Relaxed structures from a DFT study of these cases:
- Ag (Fm-3m)
- pseudomorphic Ag on Au(100)

They can include metastable forms and reference structures, such as a clean host or a free molecule. Learned potentials proposed many of the starting structures, and made any amorphous part.

A clean slab (Au9), relaxed in r2SCAN+rVV10 with the first 2 atoms held:
9
Lattice="2.8996 0 0 0 2.8996 0 0 0 38.4" pbc="T T F"
Au 0 0 2
Au 1.45 1.45 4.05
Au 0 0 6.101
Au 1.45 1.45 8.155
Au 0 0 10.21
Au 1.45 1.45 12.265
Au 0 0 14.319
Au 1.45 1.45 16.37
Au 0 0 18.394

Whole layers (AgAu9), relaxed in r2SCAN+rVV10 with the first 2 atoms held:
10
Lattice="2.8996 0 0 0 2.8996 0 0 0 38.4" pbc="T T F"
Au 0 0 2
Au 1.45 1.45 4.05
Au 0 0 6.101
Au 1.45 1.45 8.157
Au 0 0 10.212
Au 1.45 1.45 12.268
Au 0 0 14.323
Au 1.45 1.45 16.378
Au 0 0 18.45
Ag 1.45 1.45 20.44

A clean slab (Au9), relaxed in PBEsol with the first 2 atoms held:
9
Lattice="2.8872 0 0 0 2.8872 0 0 0 38.236" pbc="T T F"
Au 0 0 1.991
Au 1.444 1.444 4.033
Au 0 0 6.072
Au 1.444 1.444 8.115
Au 0 0 10.159
Au 1.444 1.444 12.204
Au 0 0 14.247
Au 1.444 1.444 16.288
Au 0 0 18.293

Whole layers (AgAu9), relaxed in PBEsol with the first 2 atoms held:
10
Lattice="2.8872 0 0 0 2.8872 0 0 0 38.236" pbc="T T F"
Au 0 0 1.991
Au 1.444 1.444 4.033
Au 0 0 6.071
Au 1.444 1.444 8.116
Au 0 0 10.158
Au 1.444 1.444 12.204
Au 0 0 14.247
Au 1.444 1.444 16.292
Au 0 0 18.348
Ag 1.444 1.444 20.319

A clean slab (Au9), relaxed in rev-vdW-DF2 with the first 2 atoms held:
9
Lattice="2.9225 0 0 0 2.9225 0 0 0 38.7026" pbc="T T F"
Au 0 0 2.016
Au 1.461 1.461 4.082
Au 0 0 6.147
Au 1.461 1.461 8.217
Au 0 0 10.287
Au 1.461 1.461 12.358
Au 0 0 14.427
Au 1.461 1.461 16.493
Au 0 0 18.534

Whole layers (AgAu9), relaxed in rev-vdW-DF2 with the first 2 atoms held:
10
Lattice="2.9225 0 0 0 2.9225 0 0 0 38.7026" pbc="T T F"
Au 0 0 2.016
Au 1.461 1.461 4.082
Au 0 0 6.148
Au 1.461 1.461 8.22
Au 0 0 10.291
Au 1.461 1.461 12.364
Au 0 0 14.435
Au 1.461 1.461 16.507
Au 0 0 18.594
Ag 1.461 1.461 20.602

A clean slab (Au9), relaxed in RPBE with the first 2 atoms held:
9
Lattice="2.9686 0 0 0 2.9686 0 0 0 39.3132" pbc="T T F"
Au 0 0 2.048
Au 1.484 1.484 4.147
Au 0 0 6.244
Au 1.484 1.484 8.347
Au 0 0 10.451
Au 1.484 1.484 12.555
Au 0 0 14.658
Au 1.484 1.484 16.756
Au 0 0 18.825

Whole layers (AgAu9), relaxed in RPBE with the first 2 atoms held:
10
Lattice="2.9686 0 0 0 2.9686 0 0 0 39.3132" pbc="T T F"
Au 0 0 2.048
Au 1.484 1.484 4.147
Au 0 0 6.245
Au 1.484 1.484 8.351
Au 0 0 10.455
Au 1.484 1.484 12.561
Au 0 0 14.666
Au 1.484 1.484 16.771
Au 0 0 18.892
Ag 1.484 1.484 20.939

Whole layers (Ag2Au9), relaxed in r2SCAN+rVV10 with the first 2 atoms held:
11
Lattice="2.8996 0 0 0 2.8996 0 0 0 38.4" pbc="T T F"
Au 0 0 2
Au 1.45 1.45 4.05
Au 0 0 6.1
Au 1.45 1.45 8.155
Au 0 0 10.209
Au 1.45 1.45 12.262
Au 0 0 14.316
Au 1.45 1.45 16.369
Au 0 0 18.439
Ag 1.45 1.45 20.478
Ag 0 0 22.465

Whole layers (Ag2Au9), relaxed in PBEsol with the first 2 atoms held:
11
Lattice="2.8872 0 0 0 2.8872 0 0 0 38.236" pbc="T T F"
Au 0 0 1.991
Au 1.444 1.444 4.033
Au 0 0 6.071
Au 1.444 1.444 8.113
Au 0 0 10.156
Au 1.444 1.444 12.199
Au 0 0 14.242
Au 1.444 1.444 16.284
Au 0 0 18.337
Ag 1.444 1.444 20.362
Ag 0 0 22.325

Whole layers (Ag2Au9), relaxed in rev-vdW-DF2 with the first 2 atoms held:
11
Lattice="2.9225 0 0 0 2.9225 0 0 0 38.7026" pbc="T T F"
Au 0 0 2.016
Au 1.461 1.461 4.082
Au 0 0 6.147
Au 1.461 1.461 8.216
Au 0 0 10.286
Au 1.461 1.461 12.355
Au 0 0 14.424
Au 1.461 1.461 16.493
Au 0 0 18.577
Ag 1.461 1.461 20.629
Ag 0 0 22.633

Whole layers (Ag2Au9), relaxed in RPBE with the first 2 atoms held:
11
Lattice="2.9686 0 0 0 2.9686 0 0 0 39.3132" pbc="T T F"
Au 0 0 2.048
Au 1.484 1.484 4.147
Au 0 0 6.245
Au 1.484 1.484 8.35
Au 0 0 10.454
Au 1.484 1.484 12.558
Au 0 0 14.662
Au 1.484 1.484 16.765
Au 0 0 18.883
Ag 1.484 1.484 20.986
Ag 0 0 23.059

Whole layers (Ag3Au9), relaxed in r2SCAN+rVV10 with the first 2 atoms held:
12
Lattice="2.8996 0 0 0 2.8996 0 0 0 38.4" pbc="T T F"
Au 0 0 2
Au 1.45 1.45 4.05
Au 0.002 0.002 6.102
Au 1.454 1.454 8.156
Au 0.006 0.006 10.209
Au 1.458 1.458 12.264
Au 0.01 0.01 14.317
Au 1.461 1.461 16.37
Au 0.012 0.012 18.438
Ag 1.462 1.462 20.472
Ag 0.012 0.012 22.506
Ag 1.462 1.462 24.498

Whole layers (Ag3Au9), relaxed in PBEsol with the first 2 atoms held:
12
Lattice="2.8872 0 0 0 2.8872 0 0 0 38.236" pbc="T T F"
Au 0 0 1.991
Au 1.444 1.444 4.033
Au 2.886 2.886 6.073
Au 1.442 1.442 8.117
Au 2.884 2.884 10.161
Au 1.44 1.44 12.205
Au 2.883 2.883 14.248
Au 1.438 1.438 16.292
Au 2.882 2.882 18.344
Ag 1.438 1.438 20.365
Ag 2.882 2.882 22.383
Ag 1.438 1.438 24.351

Whole layers (Ag3Au9), relaxed in rev-vdW-DF2 with the first 2 atoms held:
12
Lattice="2.9225 0 0 0 2.9225 0 0 0 38.7026" pbc="T T F"
Au 0 0 2.016
Au 1.461 1.461 4.082
Au 0 0 6.149
Au 1.461 1.461 8.219
Au 0 0 10.289
Au 1.462 1.462 12.359
Au 0.001 0.001 14.428
Au 1.462 1.462 16.498
Au 0.001 0.001 18.579
Ag 1.462 1.462 20.627
Ag 0 0 22.673
Ag 1.461 1.461 24.68

Whole layers (Ag3Au9), relaxed in RPBE with the first 2 atoms held:
12
Lattice="2.9686 0 0 0 2.9686 0 0 0 39.3132" pbc="T T F"
Au 0 0 2.048
Au 1.484 1.484 4.147
Au 0.001 0.001 6.246
Au 1.486 1.486 8.35
Au 0.002 0.002 10.453
Au 1.487 1.487 12.557
Au 0.003 0.003 14.66
Au 1.488 1.488 16.763
Au 0.004 0.004 18.88
Ag 1.489 1.489 20.983
Ag 0.005 0.005 23.108
Ag 1.489 1.489 25.184

Whole layers (AgAu9), relaxed in r2SCAN+rVV10 with the first 2 atoms held:
10
Lattice="2.8996 0 0 0 2.8996 0 0 0 38.4" pbc="T T F"
Au 0 0 2
Au 1.45 1.45 4.05
Au 0 0 6.101
Au 1.45 1.45 8.157
Au 0 0 10.211
Au 1.45 1.45 12.268
Au 0 0 14.321
Au 1.45 1.45 16.391
Ag 0 0 18.428
Au 1.45 1.45 20.43

Whole layers (AgAu9), relaxed in PBEsol with the first 2 atoms held:
10
Lattice="2.8872 0 0 0 2.8872 0 0 0 38.236" pbc="T T F"
Au 0 0 1.991
Au 1.444 1.444 4.033
Au 0 0 6.072
Au 1.444 1.444 8.115
Au 0 0 10.159
Au 1.444 1.444 12.204
Au 0 0 14.247
Au 1.444 1.444 16.3
Ag 0 0 18.324
Au 1.444 1.444 20.305

Whole layers (AgAu9), relaxed in rev-vdW-DF2 with the first 2 atoms held:
10
Lattice="2.9225 0 0 0 2.9225 0 0 0 38.7026" pbc="T T F"
Au 0 0 2.016
Au 1.461 1.461 4.082
Au 0 0 6.148
Au 1.461 1.461 8.218
Au 0 0 10.289
Au 1.461 1.461 12.361
Au 0 0 14.43
Au 1.461 1.461 16.514
Ag 0 0 18.568
Au 1.461 1.461 20.585

Whole layers (AgAu9), relaxed in RPBE with the first 2 atoms held:
10
Lattice="2.9686 0 0 0 2.9686 0 0 0 39.3132" pbc="T T F"
Au 0 0 2.048
Au 1.484 1.484 4.147
Au 0 0 6.243
Au 1.484 1.484 8.347
Au 0 0 10.45
Au 1.484 1.484 12.555
Au 0 0 14.658
Au 1.484 1.484 16.778
Ag 0 0 18.883
Au 1.484 1.484 20.949
